Relaxed surfaces of La2Ca2Ag2S3Se3 (Pmn21)

Miller indices refer to the conventional cell with roughly a = 4.1 Å, b = 10.3 Å, c = 13.5 Å. A slab's termination, or an adsorbate's site, needn't be the most stable one. Unless it was free, the lattice is the bulk crystal's, which may come from another functional.

A (011) slab (8 Ag, 8 Ca, 8 La, 12 S and 12 Se atoms), relaxed in r2SCAN with the first 24 atoms held:
48
Lattice="4.1131 0 0 0 16.9453 0 0 0 32.2755" pbc="T T F"
Ag 0 6.458 12.189
S 2.057 0.866 12.328
S 0 14.095 12.821
S 0 10.211 13.473
La 2.057 12.391 14.005
Ca 0 16.727 14.039
La 2.057 3.97 14.15
Ca 2.057 8.273 14.063
Se 0 6.227 14.793
S 0 2.312 15.368
Se 2.057 15.481 15.819
Ag 0 9.938 15.989
Ag 2.057 1.108 16.287
Se 0 12.537 16.398
S 2.057 8.748 16.925
Se 2.057 4.887 17.477
Ca 0 2.857 18.187
Ca 2.057 11.314 18.167
La 0 15.502 18.165
La 0 7.155 18.253
Se 2.057 0.806 18.908
S 2.057 13.887 19.44
Se 0 10.074 19.952
Ag 2.057 4.592 20.091
Ag 0 3.978 7.993
Se 0 6.614 8.413
S 2.057 2.612 8.688
Se 2.057 15.623 9.242
Ca 2.057 5.242 9.941
Se 2.057 11.364 9.904
Ca 0 13.551 9.914
La 0 1.077 10.105
La 0 9.116 10.05
S 2.057 7.718 11.391
Se 0 3.868 11.799
Ag 2.057 15.312 11.818
S 2.057 7.095 20.483
Ag 0 12.691 20.468
S 0 3.319 20.87
La 2.057 1.847 22.173
Ca 0 5.811 22.284
La 2.057 9.972 22.274
Ca 2.057 14.57 22.346
S 0 16.668 22.405
Se 0 12.428 23.037
S 0 8.422 23.621
Se 2.057 4.414 23.802
Ag 2.057 7.013 24.281

A (010) slab (4 Ag, 4 Ca, 4 La, 6 S and 6 Se atoms), relaxed in r2SCAN with the first 10 atoms held:
24
Lattice="4.1131 0 0 0 13.4789 0 0 0 25.9325" pbc="T T F"
Se 2.057 1.366 11.044
Se 0 8.039 11.055
La 0 13.44 12.922
Ag 2.057 3.128 12.975
S 0 4.643 12.974
La 2.057 6.7 13.01
Ag 0 9.868 12.958
S 2.057 11.383 12.958
Se 2.057 1.3 14.877
Se 0 8.105 14.889
S 2.057 8.611 7.606
Ag 0 10.178 7.87
La 0 6.861 8.441
S 2.057 4.977 9.219
Se 0 12.071 9.59
Ca 2.057 10.33 10.271
Ca 0 3.349 10.377
Ca 2.057 10.088 15.556
Ca 0 3.59 15.661
Se 2.057 5.332 16.343
S 0 11.717 16.713
La 2.057 0.122 17.492
Ag 2.057 3.439 18.062
S 0 1.871 18.327

A (123) slab (16 Ag, 16 Ca, 16 La, 24 S and 24 Se atoms), relaxed in r2SCAN with the first 48 atoms held:
96
Lattice="13.1581 0 0 -5.4438 16.5658 0 0 0 27.7999" pbc="T T F"
La 6.649 6.333 11.871
S 5.435 3.68 12.018
S -3.848 11.955 12.03
La -2.491 14.541 11.976
Se 1.642 4.549 12.144
Se 5.508 12.774 12.111
Se 9.489 7.628 12.354
Ag 8.006 9.798 12.444
S 0.156 15.989 12.378
Ag 4.167 1.507 12.456
Ca 7.436 1.645 12.534
Ca 4.738 9.917 12.55
Ca 0.878 1.691 12.588
Ca -1.863 9.982 12.575
Ag 10.744 1.887 12.725
Ag 1.429 10.176 12.716
Se 9.237 4.023 12.767
Se -0.055 12.355 12.812
Se 7.827 15.417 13.044
S 4.002 7.183 13.11
S 0.144 8.01 13.142
La -1.169 5.416 13.234
S 4.014 16.287 13.15
La 2.756 13.667 13.278
La 4.078 4.467 14.483
S 2.863 1.814 14.63
S 6.739 10.088 14.642
La 8.096 12.675 14.588
Se 2.937 10.908 14.723
Se 12.229 2.683 14.756
Se 6.918 5.761 14.966
S -2.415 14.123 14.99
Ag 5.435 7.932 15.056
Ag -3.848 16.207 15.068
Ca -0.58 16.345 15.146
Ca 2.166 8.051 15.162
Ca 8.724 8.116 15.187
Ca 6.021 16.39 15.2
Ag 8.172 0.021 15.337
Ag -1.142 8.31 15.328
Se 6.665 2.156 15.379
Se -2.627 10.489 15.424
S 1.431 5.316 15.722
Se 5.255 13.551 15.656
La 9.417 3.55 15.846
S 10.731 6.144 15.754
S 1.442 14.421 15.762
La 0.185 11.801 15.89
Se 4.882 2.203 7.905
S 8.705 10.538 8.092
Ag 6.504 3.867 8.727
Ag -2.746 12.017 8.899
S 7.933 5.663 9.361
La 9.32 8.19 9.422
S -1.325 13.907 9.401
La 0.152 16.394 9.524
Se -1.098 9.547 9.781
S 8.212 1.225 9.909
Ca 9.757 3.61 9.984
Se -1.428 5.905 9.988
Ca 0.522 11.94 10.003
Se 2.449 14.187 10.002
Ca 3.487 3.295 10.06
Ca 7.308 11.559 10.089
Ag -0.079 3.751 10.338
Ag 3.773 12.001 10.342
S 11.885 1.621 10.431
S 2.605 9.855 10.447
Se 2.633 0.621 10.511
La 0.966 7.594 10.584
S 6.53 8.943 10.599
La 4.791 15.948 10.567
La 2.01 2.189 17.171
La 5.946 10.511 17.196
Se 9.702 0.893 17.282
S 4.296 8.227 17.331
Se 0.422 9.14 17.264
S -5.036 16.458 17.327
Ag 3.102 6.089 17.432
Ag 6.99 14.292 17.467
Ca -0.41 6.43 17.649
S 8.284 12.184 17.616
Ca -2.954 14.363 17.693
Ca 3.406 14.775 17.722
Se 4.392 3.886 17.768
Ca 6.341 6.147 17.772
Se 4.094 0.224 17.947
Se 7.99 8.547 18.004
La 6.775 1.667 18.333
S 8.189 4.175 18.389
La -2.484 9.932 18.358
S -1.09 12.439 18.404
Ag 9.634 6.016 18.949
Ag 0.28 14.352 18.951
Se -1.75 7.509 19.851
Se 2.042 15.839 19.895

A (102) slab (12 Ag, 12 Ca, 12 La, 18 S and 18 Se atoms), relaxed in r2SCAN with the first 33 atoms held:
72
Lattice="10.2696 0 0 0 15.7908 0 0 0 26.8243" pbc="T T F"
Ag 0.011 9.509 11.194
Ca 7.718 1.748 11.276
Ca 2.555 1.807 11.312
La 0.103 5.747 11.307
La 5.091 13.681 11.331
Ag 5.143 9.907 11.436
S 0.012 2.906 11.983
Se 1.889 14.781 12.002
S 8.422 14.847 12.042
S 5.143 7.542 12.403
Se 3.212 11.411 12.354
Se 7.046 11.467 12.389
Ag 10.258 0.543 12.949
Ca 2.552 8.572 13.031
La 5.179 4.715 13.086
Ca 7.715 8.631 13.067
La 10.167 12.571 13.062
Ag 5.126 0.94 13.192
S 10.258 9.73 13.738
Se 8.381 5.814 13.757
S 1.847 5.88 13.798
Se 7.057 2.444 14.11
Se 3.224 2.501 14.144
S 5.127 14.366 14.158
Ag 0.011 7.367 14.705
La 0.103 3.604 14.818
La 5.091 11.539 14.842
Ca 7.718 15.396 14.787
Ca 2.555 15.455 14.822
Ag 5.143 7.764 14.947
S 0.012 0.763 15.493
Se 1.889 12.638 15.513
S 8.422 12.704 15.553
Se 3.081 1.805 7.783
La 5.364 0.038 8.115
Ag 5.03 11.983 8.207
Ag 0.651 1.674 8.325
S 8.638 1 8.67
Se 3.248 13.735 8.728
S 5.111 9.616 8.839
Se 7.125 13.465 8.799
Ag 4.697 3.26 9.189
Ca 7.703 10.648 9.639
Ca 2.545 10.727 9.639
La 9.944 14.545 9.664
La 4.755 6.906 9.808
S 10.251 11.785 10.165
Se 8.391 7.886 10.303
Se 6.656 4.492 10.369
S 1.991 8.035 10.353
S 5.174 0.673 10.722
Se 2.995 4.687 10.732
Se 3.122 9.259 15.82
Se 7.149 9.312 15.865
S 5.149 5.409 15.988
La 10.175 10.254 16.328
Ca 2.564 6.409 16.446
Ca 7.702 6.47 16.522
Ag 10.266 14.149 16.506
La 5.215 2.582 16.559
Ag 5.124 14.776 16.767
S 1.821 3.727 17.255
S 10.263 7.632 17.305
Se 8.334 3.685 17.405
Se 3.141 0.517 17.633
Se 7.161 0.452 17.579
S 5.127 12.452 17.719
Ag 0.023 5.261 17.955
La 0.063 1.375 18.093
Ca 7.645 13.526 18.128
Ca 2.632 13.569 18.194
S 0.007 14.35 19.005
